Relaxed structures from a DFT study of interstitial F in amorphous In-Ga-Zn oxide (In:Ga:Zn = 5:1:3)

They can include metastable forms and reference structures, such as a clean host or a free molecule. Learned potentials proposed many of the starting structures, and made any amorphous part.

A periodic cell (FGa8In40O96Zn24, charge -1), relaxed in r2SCAN:
169
Lattice="12.8931 0 0 0 12.8931 0 0 0 12.8931" pbc="T T T"
O 3.835 4.072 0
In 1.07 10.511 0.025
In 9.79 8.429 0.055
In 5.679 10.236 0.129
O 11.461 1.341 0.413
In 6.368 6.81 0.42
Zn 2.667 5.601 0.498
O 1.407 2.532 0.59
O 4.739 12.002 0.6
O 8.794 12.545 0.584
Zn 0.215 4.067 0.718
O 4.218 6.878 0.746
O 1.967 12.269 0.735
O 6.019 1.96 1.02
O 0.107 9.162 1.147
Zn 7.949 1.363 1.244
O 6.964 4.775 1.235
O 8.284 7.19 1.162
In 3.364 2.392 1.284
O 9.375 2.762 1.329
In 9.162 4.939 1.372
O 0.958 5.727 1.43
O 7.204 10.143 1.546
O 4.533 9.605 1.834
Zn 0.865 7.576 1.874
O 9.94 9.342 2.013
O 10.6 6.275 2.096
In 8.842 11.246 2.218
In 3.659 11.848 2.315
Ga 4.168 7.852 2.38
In 11.085 1.761 2.478
O 12.262 3.614 2.521
Zn 11.781 9.449 2.608
O 3.849 0.987 2.687
O 2.641 3.648 2.851
O 5.478 6.662 3.027
O 2.443 7.857 2.955
O 7.354 0.918 3.093
Zn 5.593 1.608 3.069
In 9.129 7.532 3.149
O 9.956 12.847 3.222
O 0.068 0.965 3.27
In 6.594 4.944 3.285
In 12.155 5.626 3.317
In 6.192 9.872 3.373
O 8.614 5.281 3.502
O 12.484 7.758 3.506
In 0.991 2.807 3.694
O 2.3 11.239 3.764
O 5.403 3.404 3.942
O 5.163 11.632 4.007
Zn 3.64 4.371 4.226
O 11.849 10.642 4.177
O 8.153 10.817 4.204
Ga 8.625 1.368 4.289
O 10.199 2.372 4.337
O 7.306 8.181 4.286
O 4.596 8.758 4.279
Zn 2.76 9.423 4.29
In 0.416 12.202 4.483
O 0.98 5.325 4.598
Zn 2.042 6.893 4.641
Ga 5.503 7.246 4.935
F 2.467 1.139 4.972
O 10.042 8.168 5.003
In 9.397 4.178 5.12
In 10.145 11.826 5.091
O 11.201 5.175 5.211
O 3.815 6.158 5.21
Zn 6.633 12.16 5.296
O 7.798 2.835 5.394
O 6.518 5.595 5.432
In 12.207 8.669 5.379
O 1.5 8.569 5.52
In 3.497 12.108 5.482
O 8.373 0.185 5.716
O 0.672 2.945 5.819
In 8.284 9.294 5.823
O 11.758 0.02 5.97
O 3.716 3.632 6.133
In 5.908 3.599 6.07
O 5.107 0.284 6.23
O 1.491 11.889 6.257
Zn 10.164 6.74 6.392
In 0.13 5.181 6.526
Zn 2.355 2.316 6.587
O 3.699 10.316 6.628
In 11.94 2.016 6.662
O 5.768 7.948 6.721
O 6.756 10.662 6.745
O 9.514 10.758 6.787
Ga 3.608 5.36 6.892
O 9.015 5.231 6.977
O 12.012 7.067 6.993
O 12.449 9.981 6.969
Zn 8.18 1.627 7.054
In 1.697 9.793 7.224
In 7.17 6.41 7.323
Ga 5.266 9.649 7.283
O 10.038 2.264 7.433
O 8.683 7.96 7.459
O 1.982 5.731 7.57
Zn 12.683 11.999 7.557
O 6.305 2.36 7.688
O 5.247 5.181 7.76
Ga 4.941 1.062 7.864
Zn 10.835 10.132 8.002
Zn 8.068 11.628 7.976
O 3.123 1.423 8.091
O 12.155 4.006 8.055
O 12.803 1.171 8.443
In 9.998 4.074 8.573
O 8.397 0.549 8.739
O 2.163 8.459 8.826
Zn 11.663 7.297 8.873
O 1.215 11.234 8.851
O 5.075 9.797 9.149
O 11.273 11.735 9.091
In 10.514 0.77 9.229
In 1.824 0.273 9.256
O 5.666 0.449 9.407
O 6.958 6.872 9.376
O 8.021 4.012 9.453
In 8.713 8.59 9.501
O 10.797 8.91 9.466
In 2.066 6.397 9.624
O 8.091 10.553 9.604
In 7.041 2.087 9.774
In 5.414 5.222 9.831
O 10.329 5.838 9.758
In 0.091 3.223 9.92
Zn 5.338 11.552 9.947
O 2.012 4.222 9.995
Zn 5.561 8.171 10.034
O 0.004 6.573 10.134
In 2.386 10.004 10.14
O 10.827 2.696 10.151
O 4.093 6.776 10.233
O 3.32 11.95 10.327
O 5.211 3.26 10.497
Zn 11.62 10.531 10.674
O 1.312 1.598 10.817
In 8.369 5.692 10.75
In 3.137 2.936 11.125
O 0.383 9.477 11.133
O 9.833 0.387 11.185
Ga 11.291 5.587 11.396
O 8.64 7.707 11.359
In 8.484 11.674 11.351
Ga 0.232 7.709 11.64
O 6.428 11.791 11.619
O 6.479 5.461 11.671
O 7.673 2.24 11.788
O 12.409 4.197 11.795
O 1.911 6.986 11.94
O 5.719 8.445 11.987
O 10.082 10.399 12.049
In 9.876 2.452 12.075
Zn 3.642 7.938 12.072
O 3.017 9.822 12.134
O 12.544 11.92 12.136
O 9.682 4.742 12.193
Zn 3.313 12.384 12.176
O 3.901 1.372 12.252
O 11.471 7.215 12.316
Zn 5.749 0.534 12.602
In 6.067 3.574 12.583
In 0.561 0.841 12.748
Zn 10.738 12.407 12.761

A periodic cell (FGa8In40O96Zn24, charge -1), relaxed in HSE06:
169
Lattice="12.8931 0 0 0 12.8931 0 0 0 12.8931" pbc="T T T"
O 3.842 4.053 0.012
In 9.767 8.425 0.038
In 1.029 10.525 0.044
In 5.709 10.233 0.153
O 11.46 1.36 0.415
In 6.375 6.809 0.372
Zn 2.684 5.615 0.468
O 1.379 2.537 0.576
O 4.712 11.967 0.593
O 8.804 12.526 0.594
Zn 0.207 4.083 0.734
O 4.245 6.879 0.743
O 1.934 12.281 0.726
O 6.067 1.947 0.981
O 8.266 7.203 1.148
Zn 7.977 1.354 1.249
O 6.953 4.789 1.231
O 0.123 9.166 1.177
In 3.31 2.402 1.281
O 9.381 2.775 1.299
In 9.144 4.937 1.37
O 0.986 5.728 1.41
O 7.207 10.158 1.568
O 4.563 9.576 1.832
Zn 0.864 7.564 1.894
O 9.934 9.331 2
O 10.574 6.258 2.114
In 8.849 11.238 2.229
In 3.668 11.875 2.322
Ga 4.179 7.84 2.384
In 11.085 1.765 2.474
O 12.253 3.63 2.54
O 3.877 1.005 2.637
Zn 11.768 9.433 2.616
O 2.622 3.612 2.89
Zn 5.609 1.653 3.027
O 2.456 7.844 2.958
O 7.356 0.931 3.089
O 5.444 6.643 3.07
In 9.115 7.537 3.136
O 9.968 12.833 3.214
O 0.059 0.98 3.296
In 6.591 4.968 3.281
In 12.115 5.627 3.354
In 6.189 9.867 3.379
O 8.599 5.277 3.502
O 12.476 7.743 3.521
In 0.954 2.828 3.717
O 2.311 11.245 3.743
O 5.427 3.423 3.944
O 5.156 11.625 4
Zn 3.657 4.354 4.232
O 11.858 10.643 4.179
O 8.152 10.818 4.2
Ga 8.612 1.377 4.288
O 10.154 2.396 4.276
O 7.316 8.187 4.272
O 4.599 8.762 4.285
Zn 2.753 9.419 4.261
In 0.419 12.2 4.475
O 0.946 5.334 4.621
Zn 2.036 6.888 4.647
F 2.515 1.111 4.975
Ga 5.476 7.24 4.951
O 10.045 8.159 4.99
In 9.383 4.18 5.118
In 10.157 11.844 5.085
O 11.19 5.148 5.231
O 3.798 6.149 5.228
Zn 6.639 12.146 5.299
O 7.802 2.839 5.415
O 6.515 5.596 5.446
In 12.213 8.671 5.383
O 1.5 8.578 5.514
In 3.507 12.077 5.487
O 8.384 0.19 5.705
O 0.686 2.928 5.833
In 8.301 9.294 5.804
O 11.768 0.027 5.958
O 3.741 3.627 6.138
In 5.923 3.611 6.08
O 1.499 11.865 6.226
O 5.108 0.233 6.261
Zn 10.163 6.736 6.381
In 0.13 5.18 6.549
Zn 2.391 2.297 6.571
O 3.709 10.305 6.636
In 11.982 1.997 6.703
O 5.762 7.94 6.72
O 6.778 10.644 6.73
O 9.53 10.755 6.757
Ga 3.61 5.347 6.902
Zn 8.207 1.631 7.05
O 9.016 5.233 6.977
O 12.01 7.056 6.988
O 12.464 9.966 6.973
In 1.711 9.792 7.218
In 7.172 6.42 7.318
Ga 5.285 9.649 7.278
O 10.077 2.271 7.427
O 8.667 7.971 7.453
O 1.99 5.716 7.591
Zn 12.691 11.995 7.551
O 6.298 2.354 7.683
O 5.245 5.177 7.77
Ga 4.952 1.048 7.872
Zn 10.844 10.139 7.99
Zn 8.095 11.62 7.967
O 3.135 1.409 8.095
O 12.186 3.997 8.082
O 12.812 1.118 8.438
In 10.022 4.067 8.566
O 8.415 0.561 8.723
O 2.165 8.485 8.84
O 1.228 11.253 8.829
Zn 11.666 7.294 8.874
O 5.139 9.802 9.134
O 11.258 11.734 9.093
In 10.516 0.765 9.243
In 1.83 0.283 9.258
O 5.682 0.454 9.418
O 8.057 3.998 9.434
O 6.954 6.855 9.365
O 10.781 8.903 9.442
In 8.711 8.598 9.49
In 2.074 6.413 9.63
O 8.125 10.561 9.603
In 7.049 2.095 9.758
In 5.405 5.225 9.83
O 10.341 5.819 9.759
In 0.1 3.264 9.966
O 2.018 4.236 10.042
Zn 5.545 8.166 10.027
Zn 5.323 11.554 9.961
O 0.024 6.595 10.128
O 10.851 2.681 10.158
O 4.093 6.769 10.227
In 2.311 10.023 10.158
O 3.303 11.943 10.326
O 5.211 3.272 10.502
In 8.369 5.68 10.717
Zn 11.575 10.523 10.677
O 1.302 1.608 10.808
In 3.151 2.935 11.132
O 0.345 9.49 11.149
O 9.809 0.389 11.185
O 8.643 7.691 11.33
Ga 11.261 5.599 11.415
In 8.479 11.671 11.353
Ga 0.229 7.714 11.634
O 6.432 11.774 11.636
O 7.692 2.281 11.747
O 6.491 5.449 11.655
O 12.391 4.226 11.805
O 1.918 7.015 11.931
O 5.709 8.462 11.987
O 10.047 10.379 12.04
In 9.865 2.467 12.059
Zn 3.633 7.984 12.106
O 2.951 9.843 12.134
O 9.663 4.761 12.193
O 12.517 11.93 12.155
Zn 3.287 12.367 12.18
O 3.875 1.366 12.259
O 11.464 7.229 12.312
Zn 5.71 0.516 12.61
In 6.084 3.569 12.576
In 0.546 0.847 12.734
Zn 10.722 12.435 12.767
